Relaxed structures: In0.9375Al0.0625As/In0.125Al0.875Sb on In0.125Al0.875Sb(110)

Each layer is strained to the substrate's lattice, and an alloy is one quasirandom cell.

Bulk In0.9375Al0.0625As, strained in its (110) plane (In0.9375Al0.0625As), relaxed in r2SCAN+rVV10:
{"group": "Pmm2", "cell": {"a": 8.435, "b": 8.782, "c": 12.42}, "sites": [["Al", "1d", 0.5, 0.5, 0.7495], ["As", "2e", 0.25, 0, 0.8763], ["As", "2e", 0.2514, 0, 0.3788], ["As", "2f", 0.25, 0.5, 0.3765], ["As", "2f", 0.2615, 0.5, 0.8691], ["As", "2g", 0, 0.2498, 0.6265], ["As", "2g", 0, 0.2511, 0.1242], ["As", "2h", 0.5, 0.2501, 0.1263], ["As", "2h", 0.5, 0.2619, 0.634], ["In", "1a", 0, 0, 0.2488], ["In", "1a", 0, 0, 0.7484], ["In", "1b", 0, 0.5, 0.2479], ["In", "1b", 0, 0.5, 0.7482], ["In", "1c", 0.5, 0, 0.2489], ["In", "1c", 0.5, 0, 0.7484], ["In", "1d", 0.5, 0.5, 0.2484], ["In", "4i", 0.2519, 0.2522, 0.9962], ["In", "4i", 0.2528, 0.2521, 0.5009]]}

A superlattice of the two layers (30 Al, 32 As, 34 In and 32 Sb atoms), relaxed in r2SCAN:
128
Lattice="8.7823 0 0 0 12.42 0 0 0 34.4276" pbc="T T T"
As 6.585 4.566 0.977
In 8.77 6.116 1.047
As 6.587 10.746 1.032
As 2.195 10.776 0.975
As 2.196 4.63 1.112
In 4.403 6.118 1.053
In 4.403 12.285 1.053
In 8.77 12.283 1.072
In 6.587 2.971 3.114
In 2.196 9.186 3.11
As 4.395 1.441 3.182
As 8.779 1.444 3.191
In 2.197 2.982 3.191
As 4.396 7.679 3.178
As 8.778 7.678 3.175
In 6.586 9.186 3.189
As 6.586 4.568 5.238
As 2.196 10.77 5.239
As 2.196 4.607 5.299
In 4.411 6.119 5.312
In 8.762 6.119 5.311
In 4.409 12.266 5.308
In 8.764 12.265 5.307
As 6.587 10.691 5.389
As 0 1.468 7.393
As 4.39 1.463 7.403
In 2.196 2.991 7.391
In 6.585 2.985 7.363
As 4.497 7.768 7.4
As 8.676 7.767 7.403
In 2.196 9.192 7.366
Al 6.586 9.203 7.394
As 6.587 10.692 9.399
As 2.196 4.601 9.488
As 6.585 4.567 9.486
In 4.409 6.119 9.492
In 8.762 6.117 9.497
As 2.194 10.777 9.485
In 4.41 12.268 9.503
In 8.762 12.269 9.483
As 4.399 1.427 11.645
As 8.773 1.429 11.612
In 2.195 2.977 11.596
In 6.586 2.967 11.597
As 0 7.674 11.639
As 4.389 7.684 11.626
In 2.192 9.194 11.602
In 6.588 9.19 11.597
As 2.2 4.605 13.699
As 6.579 4.576 13.7
As 2.193 10.77 13.726
In 8.763 12.267 13.747
In 4.405 6.111 13.753
In 8.764 6.109 13.779
As 6.587 10.684 13.803
In 4.408 12.262 13.788
As 8.781 1.543 15.775
In 2.209 3.023 15.806
In 6.571 3.021 15.829
In 2.205 9.184 15.838
Al 6.573 9.174 15.783
As 4.39 1.47 15.895
As 4.493 7.737 15.868
As 8.678 7.761 15.888
Al 4.411 0.091 17.93
In 8.758 0.07 17.941
Al 4.415 6.348 17.915
Al 8.758 6.353 17.922
Sb 6.495 10.833 17.906
Sb 2.195 4.826 17.98
Sb 6.587 4.782 18.045
Sb 2.284 10.916 18.055
Sb 4.396 1.654 20.131
Al 2.213 3.24 20.137
Sb 4.398 7.857 20.142
Sb 8.776 7.882 20.134
Al 6.573 9.4 20.149
Sb 0 1.728 20.212
Al 6.572 3.229 20.216
Al 2.21 9.395 20.228
Al 4.404 0.084 22.315
Al 8.77 0.084 22.317
Sb 2.203 4.848 22.255
Al 4.405 6.331 22.322
Al 8.768 6.336 22.32
Sb 6.586 10.949 22.325
Sb 6.577 4.784 22.384
Sb 2.197 10.977 22.385
Sb 4.48 1.579 24.527
Sb 8.696 1.65 24.454
In 2.214 3.222 24.529
Sb 4.39 7.846 24.52
Sb 0.002 7.867 24.526
Al 6.575 9.395 24.522
Al 6.571 3.227 24.555
Al 2.208 9.399 24.551
Al 4.407 0.081 26.735
Al 4.406 6.327 26.733
Al 8.768 6.331 26.727
In 8.771 0.08 26.757
Sb 2.196 4.831 26.821
Sb 6.588 4.762 26.754
Sb 2.282 10.897 26.758
Sb 6.503 10.871 26.752
Sb 4.394 1.661 28.903
Sb 4.402 7.853 28.928
Sb 8.775 7.884 28.902
Sb 0.001 1.737 29.017
Al 2.214 3.234 28.959
Al 6.572 3.234 28.962
Al 2.212 9.394 28.962
Al 6.574 9.39 28.96
Al 4.407 0.077 31.064
Al 8.768 0.078 31.101
Sb 2.201 4.845 31.08
Al 4.409 6.334 31.109
Al 8.766 6.337 31.076
Sb 6.587 10.942 31.137
Sb 2.197 10.972 31.135
Sb 6.583 4.773 31.157
Sb 4.483 1.587 33.25
Sb 8.69 1.585 33.28
In 2.194 3.19 33.348
Al 6.587 3.213 33.35
Sb 0.001 7.881 33.256
Sb 4.391 7.891 33.271
Al 2.194 9.427 33.344
Al 6.589 9.421 33.374
